Relaxed structures from a DFT study of Mn on W's site at the 1/2⟨111⟩ edge dislocation in W (Im-3m)

They can include metastable forms and reference structures, such as a clean host or a free molecule. Learned potentials proposed many of the starting structures, and made any amorphous part.

The defect in the dipole's cell (MnW608, net moment 1.8 μB), relaxed in PBEsol with the first 430 atoms held:
609
Lattice="39.8148 0 0 0.4843 31.2347 -2.5757 0 0 7.7272" pbc="T T T"
W 0.711 15.689 -1.291
W 3.355 15.82 -1.294
W 16.659 15.759 -1.286
W 6.01 15.929 -1.294
W 14.012 15.882 -1.284
W 8.679 15.984 -1.291
W 11.351 15.967 -1.287
W 27.293 19.743 -1.307
W 29.903 19.706 -1.28
W 32.508 19.807 -1.268
W 24.691 19.888 -1.308
W 22.074 20.048 -1.298
W 35.114 19.969 -1.275
W 37.748 20.111 -1.284
W 0.592 20.234 -1.29
W 19.429 20.182 -1.291
W 3.272 20.339 -1.292
W 16.762 20.297 -1.286
W 5.967 20.417 -1.292
W 11.377 20.444 -1.288
W 14.076 20.389 -1.286
W 8.672 20.455 -1.29
W 28.317 24.322 -1.302
W 25.301 24.433 -1.316
W 34.634 24.493 -1.264
W 22.467 24.559 -1.307
W 37.432 24.606 -1.277
W 0.388 24.712 -1.285
W 19.688 24.675 -1.297
W 3.152 24.807 -1.289
W 16.925 24.777 -1.291
W 5.909 24.88 -1.291
W 8.663 24.918 -1.29
W 11.415 24.911 -1.289
W 14.168 24.861 -1.289
W 28.538 28.661 -1.29
W 31.413 28.692 -1.287
W 25.661 28.755 -1.287
W 34.294 28.822 -1.287
W 22.781 28.905 -1.29
W 19.92 29.047 -1.291
W 37.164 28.962 -1.287
W 40.011 29.091 -1.287
W 3.028 29.21 -1.289
W 17.08 29.177 -1.29
W 5.849 29.31 -1.29
W 14.257 29.289 -1.29
W 8.653 29.368 -1.291
W 11.45 29.361 -1.29
W 31.744 24.36 -1.244
W 5.374 9.097 -0.057
W 7.901 9.272 -0.063
W 26.541 22.045 -0.076
W 0.574 0.068 -0.001
W 17.627 0.074 -0.002
W 3.426 0.197 -0.001
W 14.772 0.211 -0.003
W 6.273 0.311 -0.003
W 11.928 0.324 0
W 9.102 0.365 -0.002
W 37.372 4.295 -0.003
W 0.37 4.408 -0.006
W 3.21 4.536 -0.01
W 14.991 4.553 0.006
W 6.105 4.687 -0.01
W 12.079 4.715 -0.001
W 9.093 4.819 0
W 37.193 8.722 -0.002
W 39.901 8.827 -0.008
W 2.76 8.949 -0.023
W 10.375 9.293 0.041
W 37.052 13.234 0.002
W 39.701 13.363 0
W 2.523 13.502 -0.004
W 5.157 13.643 -0.005
W 7.801 13.742 -0.004
W 13.098 13.666 0.002
W 10.452 13.753 0
W 31.679 17.526 0.002
W 34.318 17.644 0.003
W 36.952 17.787 0.001
W 18.472 17.949 0.001
W 39.592 17.923 -0.003
W 2.43 18.047 -0.005
W 5.097 18.148 -0.005
W 15.82 18.071 0.002
W 7.779 18.21 -0.003
W 10.468 18.217 0
W 13.151 18.166 0.002
W 29.042 21.943 -0.008
W 23.981 22.227 -0.038
W 34.084 22.199 0.041
W 36.724 22.337 0.015
W 21.334 22.366 -0.014
W 18.644 22.481 -0.005
W 39.41 22.452 0.003
W 2.308 22.552 -0.002
W 5.031 22.632 -0.004
W 15.933 22.578 -0.001
W 7.758 22.681 -0.003
W 10.486 22.687 -0.001
W 13.212 22.651 0
W 27.516 26.477 0.012
W 30.499 26.459 -0.01
W 24.566 26.638 -0.007
W 33.462 26.607 0.008
W 21.699 26.785 -0.009
W 36.336 26.751 0.008
W 18.875 26.91 -0.005
W 39.164 26.873 0.003
W 2.158 26.983 0
W 16.072 27.02 -0.002
W 4.952 27.076 -0.002
W 7.733 27.134 -0.003
W 10.508 27.145 -0.002
W 13.285 27.104 -0.001
W 33.269 30.965 0
W 36.119 31.087 -0.002
W 38.972 31.217 -0.001
W 12.895 9.13 0.063
W 31.534 22.019 0.076
W 7.845 6.914 1.249
W 36.509 2.071 1.286
W 39.346 2.193 1.285
W 2.385 2.325 1.284
W 13.895 2.44 1.286
W 5.261 2.468 1.286
W 8.141 2.579 1.282
W 11.014 2.568 1.288
W 36.365 6.465 1.286
W 39.13 6.564 1.281
W 2.091 6.674 1.271
W 4.908 6.789 1.259
W 14.248 6.765 1.31
W 11.331 6.902 1.325
W 36.219 10.936 1.29
W 38.894 11.047 1.287
W 1.731 11.175 1.279
W 4.355 11.326 1.27
W 14.775 11.3 1.302
W 6.958 11.479 1.267
W 9.565 11.543 1.288
W 12.173 11.461 1.306
W 36.124 15.464 1.291
W 38.766 15.598 1.287
W 1.592 15.734 1.284
W 14.896 15.844 1.292
W 4.239 15.86 1.281
W 12.24 15.945 1.29
W 6.899 15.955 1.283
W 9.57 15.986 1.287
W 28.16 19.714 1.275
W 30.771 19.728 1.302
W 25.556 19.831 1.266
W 33.374 19.86 1.307
W 22.949 19.998 1.275
W 35.988 20.02 1.298
W 20.313 20.139 1.283
W 38.631 20.154 1.289
W 1.483 20.271 1.284
W 17.653 20.261 1.288
W 4.169 20.369 1.283
W 6.868 20.435 1.285
W 12.278 20.431 1.289
W 14.973 20.361 1.29
W 9.574 20.457 1.287
W 29.625 24.324 1.299
W 26.275 24.381 1.25
W 32.724 24.407 1.321
W 23.402 24.52 1.266
W 35.573 24.531 1.308
W 20.612 24.637 1.277
W 38.357 24.643 1.295
W 1.309 24.746 1.289
W 17.845 24.745 1.283
W 4.072 24.835 1.286
W 15.086 24.836 1.286
W 6.828 24.898 1.285
W 9.58 24.921 1.286
W 12.332 24.899 1.287
W 26.622 28.713 1.289
W 29.496 28.659 1.29
W 32.372 28.73 1.287
W 23.739 28.855 1.287
W 35.253 28.87 1.289
W 20.871 29.001 1.285
W 38.115 29.006 1.289
W 1.141 29.131 1.288
W 18.025 29.135 1.285
W 3.97 29.246 1.286
W 6.786 29.336 1.285
W 12.383 29.343 1.285
W 15.196 29.255 1.286
W 9.586 29.374 1.285
W 3.644 8.994 2.544
W 6.228 9.16 2.504
W 8.746 9.3 2.54
W 27.375 21.99 2.507
W 24.843 22.174 2.525
W 18.579 0.028 2.575
W 1.525 0.112 2.575
W 4.377 0.238 2.574
W 15.724 0.166 2.573
W 7.218 0.338 2.571
W 12.874 0.291 2.574
W 10.042 0.362 2.574
W 35.505 4.226 2.575
W 38.308 4.331 2.572
W 1.313 4.449 2.568
W 4.167 4.583 2.566
W 7.089 4.737 2.574
W 13.058 4.661 2.581
W 10.076 4.81 2.566
W 38.098 8.755 2.572
W 0.982 8.865 2.564
W 13.754 9.07 2.625
W 11.222 9.255 2.642
W 37.936 13.276 2.577
W 0.766 13.408 2.574
W 3.401 13.55 2.571
W 13.976 13.623 2.578
W 6.037 13.683 2.571
W 11.336 13.732 2.577
W 8.685 13.758 2.573
W 32.56 17.559 2.578
W 35.196 17.692 2.578
W 37.831 17.834 2.575
W 19.353 17.905 2.576
W 0.66 17.966 2.572
W 16.705 18.033 2.577
W 3.317 18.084 2.57
W 14.043 18.138 2.578
W 5.99 18.174 2.571
W 8.675 18.219 2.573
W 11.364 18.205 2.576
W 29.852 21.943 2.608
W 32.369 22.081 2.645
W 34.953 22.248 2.605
W 22.222 22.323 2.556
W 19.544 22.444 2.569
W 37.614 22.377 2.585
W 0.498 22.487 2.577
W 16.838 22.548 2.574
W 3.215 22.581 2.572
W 14.12 22.63 2.576
W 5.939 22.653 2.572
W 8.667 22.688 2.573
W 11.395 22.68 2.575
W 28.518 26.434 2.583
W 31.505 26.505 2.575
W 25.536 26.583 2.568
W 22.649 26.739 2.566
W 34.427 26.659 2.583
W 37.282 26.793 2.581
W 19.814 26.871 2.57
W 40.102 26.911 2.577
W 3.09 27.016 2.574
W 17.005 26.986 2.572
W 5.88 27.1 2.573
W 8.658 27.144 2.573
W 11.433 27.137 2.574
W 14.212 27.08 2.574
W 34.218 31.004 2.575
W 37.07 31.13 2.574
W 3.022 6.712 3.841
W 5.87 6.835 3.829
W 5.223 11.382 3.842
W 7.826 11.514 3.846
W 26.424 19.783 3.842
W 23.821 19.945 3.847
W 27.263 24.342 3.824
W 24.346 24.479 3.839
W 21.538 24.598 3.849
W 34.625 1.996 3.863
W 37.454 2.111 3.861
W 0.48 2.236 3.86
W 3.342 2.372 3.86
W 14.856 2.39 3.862
W 6.223 2.512 3.862
W 11.973 2.532 3.86
W 9.099 2.584 3.859
W 37.286 6.497 3.86
W 0.238 6.599 3.854
W 8.96 6.919 3.85
W 12.319 6.864 3.899
W 37.113 10.971 3.865
W 39.78 11.088 3.86
W 2.609 11.222 3.852
W 13.041 11.413 3.883
W 10.437 11.53 3.874
W 34.358 15.382 3.868
W 37.005 15.508 3.865
W 39.646 15.643 3.862
W 2.473 15.778 3.858
W 15.778 15.802 3.867
W 5.124 15.897 3.857
W 13.127 15.916 3.867
W 7.788 15.974 3.86
W 10.46 15.981 3.864
W 29.031 19.7 3.86
W 31.639 19.763 3.882
W 34.242 19.916 3.879
W 21.195 20.095 3.856
W 36.866 20.067 3.87
W 18.542 20.222 3.863
W 39.518 20.195 3.863
W 2.377 20.306 3.859
W 15.868 20.331 3.865
W 5.068 20.395 3.859
W 7.77 20.447 3.861
W 13.178 20.412 3.865
W 10.476 20.453 3.863
W 30.748 24.329 3.899
W 33.686 24.453 3.89
W 36.505 24.568 3.879
W 18.767 24.71 3.857
W 39.28 24.678 3.868
W 2.231 24.778 3.863
W 16.005 24.808 3.861
W 4.99 24.859 3.861
W 7.746 24.911 3.861
W 10.498 24.919 3.862
W 13.25 24.882 3.862
W 27.58 28.676 3.862
W 30.454 28.664 3.868
W 24.7 28.804 3.863
W 33.333 28.774 3.864
W 36.209 28.917 3.865
W 21.824 28.954 3.861
W 39.063 29.049 3.864
W 18.971 29.092 3.86
W 2.086 29.171 3.863
W 16.137 29.217 3.861
W 4.91 29.28 3.861
W 13.319 29.319 3.861
W 7.72 29.356 3.861
W 10.518 29.371 3.861
W 16.676 0.12 5.149
W 5.325 0.277 5.149
W 13.822 0.253 5.149
W 8.161 0.356 5.148
W 36.438 4.259 5.149
W 39.246 4.369 5.146
W 2.259 4.491 5.142
W 5.133 4.634 5.141
W 11.078 4.768 5.137
W 39.001 8.79 5.146
W 1.873 8.905 5.135
W 4.513 9.043 5.108
W 7.064 9.223 5.073
W 1.645 13.455 5.149
W 4.278 13.598 5.146
W 6.918 13.717 5.147
W 38.711 17.879 5.149
W 1.544 18.008 5.147
W 4.206 18.118 5.146
W 6.884 18.195 5.147
W 28.222 21.951 5.107
W 25.703 22.115 5.086
W 23.107 22.277 5.124
W 20.442 22.406 5.141
W 17.742 22.515 5.148
W 4.122 22.608 5.147
W 6.848 22.669 5.148
W 29.501 26.424 5.149
W 23.604 26.691 5.143
W 20.755 26.829 5.144
W 17.939 26.949 5.147
W 6.806 27.119 5.148
W 9.583 27.148 5.149
W 15.141 27.052 5.149
W 39.438 0.025 5.15
W 2.475 0.155 5.151
W 10.984 0.347 5.151
W 14.028 4.606 5.156
W 8.095 4.783 5.159
W 12.057 9.2 5.225
W 9.556 9.3 5.156
W 36.167 13.195 5.154
W 38.819 13.319 5.152
W 14.854 13.577 5.154
W 12.218 13.703 5.154
W 9.568 13.762 5.15
W 33.439 17.599 5.154
W 36.074 17.739 5.153
W 17.589 17.992 5.153
W 14.932 18.106 5.154
W 9.572 18.221 5.15
W 12.259 18.189 5.153
W 30.696 21.97 5.212
W 33.223 22.145 5.207
W 35.836 22.293 5.172
W 38.511 22.415 5.157
W 1.403 22.52 5.151
W 15.027 22.606 5.151
W 9.577 22.69 5.15
W 12.304 22.668 5.151
W 26.515 26.529 5.15
W 32.489 26.555 5.159
W 35.384 26.706 5.16
W 38.225 26.834 5.155
W 1.223 26.947 5.152
W 4.022 27.047 5.15
W 12.358 27.123 5.15
W 32.322 30.931 5.152
W 35.168 31.045 5.15
W 38.021 31.173 5.15
W 35.567 2.032 6.438
W 38.399 2.151 6.436
W 1.431 2.28 6.436
W 15.814 2.339 6.439
W 4.301 2.42 6.437
W 12.933 2.49 6.436
W 7.182 2.55 6.436
W 10.057 2.582 6.439
W 38.208 6.53 6.435
W 1.163 6.636 6.426
W 3.961 6.749 6.413
W 6.849 6.882 6.393
W 38.005 11.008 6.439
W 0.849 11.131 6.433
W 3.483 11.273 6.424
W 6.089 11.435 6.417
W 8.694 11.537 6.429
W 35.241 15.422 6.443
W 37.886 15.553 6.44
W 13.293 6.811 6.466
W 10.273 6.922 6.451
W 13.906 11.357 6.457
W 11.304 11.501 6.455
W 19.299 15.62 -1.288
W 26.237 4.127 0
W 29.007 4.102 -0.001
W 31.786 4.125 0.001
W 23.458 4.198 -0.001
W 34.572 4.196 0
W 20.661 4.298 0.002
W 17.843 4.416 0.005
W 23.584 8.638 -0.018
W 26.284 8.576 -0.015
W 29.008 8.553 0.001
W 31.741 8.574 0.001
W 34.472 8.634 0.002
W 20.862 8.728 0.002
W 18.158 8.838 0.008
W 15.492 8.968 0.026
W 26.336 13.047 -0.003
W 29.019 13.016 -0.002
W 31.709 13.046 0.003
W 23.666 13.133 -0.004
W 34.388 13.123 0.003
W 21.01 13.248 -0.004
W 18.366 13.383 -0.001
W 15.732 13.527 0.002
W 26.378 17.538 -0.004
W 29.027 17.479 -0.001
W 23.743 17.666 -0.004
W 21.112 17.811 -0.002
W 27.61 30.898 -0.001
W 30.433 30.888 0.001
W 24.773 30.994 0
W 21.921 31.125 0
W 25.276 1.929 1.288
W 28.076 1.876 1.289
W 30.873 1.889 1.288
W 22.46 2.031 1.288
W 33.683 1.963 1.288
W 19.626 2.154 1.289
W 16.772 2.291 1.288
W 28.093 6.329 1.288
W 30.846 6.334 1.289
W 22.597 6.44 1.29
W 25.347 6.37 1.288
W 33.603 6.384 1.289
W 19.834 6.535 1.292
W 17.061 6.646 1.3
W 25.418 10.822 1.285
W 28.115 10.785 1.287
W 30.821 10.794 1.289
W 33.525 10.846 1.291
W 22.733 10.909 1.284
W 20.058 11.02 1.286
W 17.404 11.148 1.293
W 25.469 15.324 1.283
W 28.134 15.258 1.286
W 30.806 15.267 1.289
W 33.472 15.345 1.292
W 22.819 15.438 1.283
W 20.179 15.574 1.286
W 17.54 15.713 1.29
W 27.161 4.112 2.577
W 29.933 4.102 2.577
W 32.713 4.144 2.577
W 24.386 4.17 2.575
W 21.597 4.264 2.579
W 18.785 4.375 2.579
W 15.947 4.505 2.582
W 24.483 8.614 2.589
W 27.185 8.563 2.592
W 29.921 8.555 2.576
W 32.653 8.59 2.578
W 21.77 8.695 2.575
W 35.379 8.661 2.577
W 19.058 8.8 2.582
W 16.377 8.921 2.594
W 27.229 13.032 2.574
W 29.917 13.02 2.577
W 24.554 13.098 2.572
W 32.604 13.067 2.579
W 21.895 13.205 2.574
W 35.278 13.157 2.579
W 19.246 13.337 2.573
W 16.609 13.478 2.577
W 27.261 17.509 2.572
W 29.911 17.483 2.576
W 24.621 17.618 2.571
W 21.989 17.764 2.573
W 28.552 30.883 2.576
W 31.377 30.905 2.578
W 25.721 30.954 2.576
W 22.872 31.08 2.577
W 20.017 31.217 2.575
W 26.211 1.906 3.865
W 29.008 1.872 3.865
W 31.808 1.908 3.864
W 23.401 1.993 3.864
W 20.573 2.112 3.864
W 17.726 2.244 3.865
W 29.007 6.327 3.866
W 31.763 6.347 3.865
W 23.528 6.426 3.873
W 26.256 6.363 3.87
W 34.523 6.408 3.864
W 20.758 6.502 3.868
W 17.988 6.607 3.873
W 15.195 6.725 3.884
W 26.31 10.795 3.869
W 29.013 10.781 3.865
W 31.722 10.806 3.865
W 23.636 10.864 3.868
W 34.425 10.873 3.867
W 20.949 10.98 3.862
W 18.287 11.104 3.866
W 15.65 11.246 3.875
W 26.356 15.294 3.86
W 29.025 15.253 3.863
W 31.696 15.286 3.866
W 23.701 15.397 3.858
W 21.059 15.528 3.86
W 18.42 15.667 3.864
W 25.444 13.068 5.148
W 22.779 13.168 5.147
W 20.127 13.293 5.149
W 28.143 17.488 5.149
W 25.499 17.576 5.147
W 22.866 17.715 5.147
W 25.312 4.15 5.151
W 28.084 4.103 5.152
W 30.859 4.111 5.152
W 22.528 4.229 5.152
W 33.642 4.168 5.151
W 19.724 4.336 5.155
W 16.898 4.46 5.159
Mn 25.383 8.596 5.151
W 28.087 8.555 5.151
W 30.831 8.562 5.154
W 33.56 8.61 5.153
W 22.687 8.664 5.151
W 36.286 8.69 5.152
W 19.96 8.763 5.154
W 17.268 8.878 5.164
W 14.618 9.017 5.188
W 28.124 13.021 5.151
W 30.814 13.03 5.153
W 33.497 13.093 5.154
W 17.487 13.43 5.152
W 30.795 17.499 5.153
W 20.233 17.859 5.151
W 26.666 30.922 5.15
W 29.492 30.879 5.152
W 23.823 31.035 5.152
W 20.969 31.171 5.152
W 27.144 1.886 6.44
W 29.94 1.877 6.441
W 32.745 1.933 6.439
W 24.34 1.961 6.44
W 21.517 2.07 6.44
W 18.677 2.198 6.441
W 29.927 6.327 6.439
W 24.438 6.4 6.433
W 27.166 6.35 6.431
W 32.683 6.363 6.441
W 35.442 6.435 6.438
W 21.681 6.471 6.44
W 18.913 6.571 6.446
W 24.525 10.837 6.43
W 27.204 10.779 6.429
W 29.918 10.785 6.439
W 32.625 10.824 6.442
W 21.843 10.941 6.435
W 35.321 10.903 6.442
W 19.172 11.06 6.44
W 16.524 11.195 6.447
W 27.244 15.273 6.436
W 29.915 15.256 6.441
W 32.585 15.312 6.443
W 24.585 15.357 6.434
W 21.939 15.483 6.435
W 16.13 6.685 6.456

The defect in the perfect supercell (MnW215, net moment 2.1 μB), relaxed in PBEsol with the first 40 atoms held:
216
Lattice="21.8559 0 0 10.9279 20.0759 3.8636 0 0 7.7272" pbc="T T T"
W 13.66 0 0
W 14.571 0 2.576
W 14.571 8.923 2.576
W 9.107 13.384 2.576
W 11.839 13.384 2.576
W 14.571 13.384 2.576
W 17.303 13.384 2.576
W 13.66 2.231 3.864
W 13.66 6.692 3.864
W 13.66 11.153 3.864
W 21.856 15.615 3.864
W 24.588 15.615 3.864
W 27.32 15.615 3.864
W 12.749 0 5.152
W 12.749 8.923 5.152
W 10.017 13.384 5.152
W 12.749 13.384 5.152
W 15.481 13.384 5.152
W 18.213 13.384 5.152
W 23.677 17.845 5.152
W 26.409 17.845 5.152
W 11.839 11.153 6.439
W 14.571 11.153 6.439
W 20.035 15.615 6.439
W 22.767 15.615 6.439
W 25.499 15.615 6.439
W 28.231 15.615 6.439
W 13.66 8.923 7.727
W 10.928 13.384 7.727
W 13.66 13.384 7.727
W 16.392 13.384 7.727
W 24.588 17.845 7.727
W 12.749 11.153 9.015
W 15.481 11.153 9.015
W 20.945 15.615 9.015
W 23.677 15.615 9.015
W 26.409 15.615 9.015
W 29.141 15.615 9.015
W 22.767 17.845 10.303
W 25.499 17.845 10.303
W 5.46 0.006 0.001
W 8.193 0.003 0
W 10.927 0.001 0
W 16.393 0.001 0
W 19.127 0.003 0
W 1.828 2.245 1.283
W 4.539 2.249 1.281
W 7.279 2.233 1.288
W 10.014 2.231 1.288
W 12.748 2.232 1.288
W 15.482 2.231 1.288
W 18.218 2.233 1.288
W 20.954 2.236 1.286
W 7.28 6.689 1.287
W 10.014 6.691 1.288
W 12.748 6.691 1.288
W 15.482 6.691 1.288
W 18.218 6.69 1.288
W 0.913 0.006 2.575
W 3.642 0.008 2.576
W 6.37 0.007 2.575
W 9.104 0.002 2.576
W 11.838 0.001 2.576
W 17.305 0.002 2.575
W 20.038 0.004 2.575
W 3.636 4.462 2.563
W 6.364 4.462 2.577
W 9.101 4.462 2.575
W 11.837 4.461 2.576
W 14.572 4.462 2.576
W 17.305 4.461 2.575
W 20.041 4.462 2.576
W 22.782 4.46 2.558
W 6.37 8.917 2.574
W 9.104 8.921 2.576
W 11.838 8.922 2.576
W 17.305 8.921 2.576
W 20.038 8.919 2.575
W 22.769 8.916 2.574
W 25.497 8.916 2.576
W 20.035 13.383 2.576
W 22.767 13.383 2.576
W 25.498 13.382 2.576
W 28.23 13.383 2.576
W 2.732 2.24 3.865
W 5.459 2.235 3.864
W 8.192 2.233 3.864
W 10.926 2.232 3.864
W 16.394 2.232 3.863
W 19.128 2.233 3.863
W 21.86 2.235 3.865
W 5.459 6.688 3.862
W 8.191 6.69 3.864
W 10.926 6.691 3.864
W 16.394 6.691 3.863
W 19.128 6.69 3.863
W 21.86 6.688 3.864
W 24.588 6.683 3.863
W 21.857 11.149 3.863
W 24.588 11.149 3.863
W 27.319 11.15 3.864
W 8.194 11.152 3.864
W 10.927 11.153 3.864
W 16.393 11.153 3.864
W 19.126 11.152 3.864
W 10.929 15.617 3.864
W 13.66 15.616 3.864
W 16.391 15.617 3.864
W 19.123 15.616 3.864
W 30.052 15.616 3.864
W 1.823 0.007 5.152
W 4.551 0.006 5.153
W 7.282 0.004 5.153
W 10.015 0.002 5.152
W 15.482 0.001 5.151
W 18.216 0.002 5.151
W 20.95 0.006 5.153
W 4.538 4.463 5.17
W 7.279 4.461 5.151
W 10.014 4.462 5.152
W 12.748 4.461 5.151
W 15.483 4.462 5.152
W 18.219 4.461 5.152
W 20.956 4.461 5.151
W 23.684 4.461 5.164
W 7.282 8.919 5.152
W 10.015 8.921 5.152
W 15.482 8.922 5.152
W 18.216 8.921 5.151
W 20.95 8.916 5.152
W 23.678 8.915 5.151
W 26.407 8.917 5.152
W 7.285 13.383 5.152
W 20.946 13.383 5.151
W 23.678 13.382 5.151
W 26.409 13.383 5.151
W 10.019 17.848 5.152
W 15.48 17.849 5.152
W 18.212 17.848 5.152
W 20.944 17.847 5.151
W 29.142 17.847 5.152
W 12.75 17.851 5.151
W 3.636 2.248 6.447
W 6.366 2.236 6.442
W 9.102 2.233 6.44
W 11.837 2.231 6.44
W 14.572 2.231 6.44
W 17.305 2.232 6.439
W 20.04 2.234 6.44
W 22.781 2.25 6.449
W 3.636 6.678 6.444
W 6.366 6.687 6.442
W 9.102 6.69 6.44
W 11.838 6.691 6.44
W 14.572 6.691 6.439
W 17.306 6.691 6.439
W 20.04 6.69 6.44
W 22.781 6.674 6.447
W 22.768 11.15 6.439
W 25.498 11.148 6.44
W 6.373 11.151 6.439
W 9.106 11.152 6.439
W 17.304 11.152 6.44
W 20.036 11.151 6.439
W 9.107 15.616 6.439
W 11.839 15.616 6.44
W 14.57 15.617 6.44
W 17.302 15.616 6.44
W 0.003 0.005 7.727
W 2.732 0.01 7.728
Mn 2.732 4.461 7.728
W 5.444 4.461 7.728
W 8.19 4.461 7.729
W 10.924 4.462 7.727
W 13.66 4.461 7.727
W 16.396 4.461 7.728
W 19.13 4.462 7.726
W 21.876 4.462 7.727
W 5.461 8.918 7.728
W 8.193 8.92 7.727
W 10.926 8.921 7.727
W 16.393 8.922 7.727
W 19.127 8.92 7.727
W 21.859 8.917 7.726
W 24.588 8.913 7.727
W 8.195 13.383 7.728
W 19.125 13.383 7.727
W 21.857 13.382 7.727
W 24.588 13.383 7.727
W 27.319 13.382 7.727
W 10.929 17.849 7.727
W 13.66 17.849 7.728
W 16.391 17.849 7.728
W 19.122 17.847 7.727
W 21.855 17.846 7.727
W 27.321 17.846 7.727
W 30.054 17.847 7.728
W 4.539 6.673 9.006
W 20.954 6.687 9.013
W 23.684 6.675 9.008
W 23.678 11.149 9.014
W 7.284 11.151 9.015
W 10.016 11.152 9.015
W 18.214 11.152 9.015
W 20.947 11.151 9.014
W 26.408 11.15 9.015
W 10.018 15.616 9.015
W 12.75 15.617 9.015
W 15.481 15.616 9.015
W 18.213 15.616 9.015
W 11.839 17.849 10.303
W 17.301 17.848 10.304
W 20.034 17.847 10.303
W 28.232 17.847 10.303
W 30.964 17.848 10.303
W 14.57 17.85 10.304
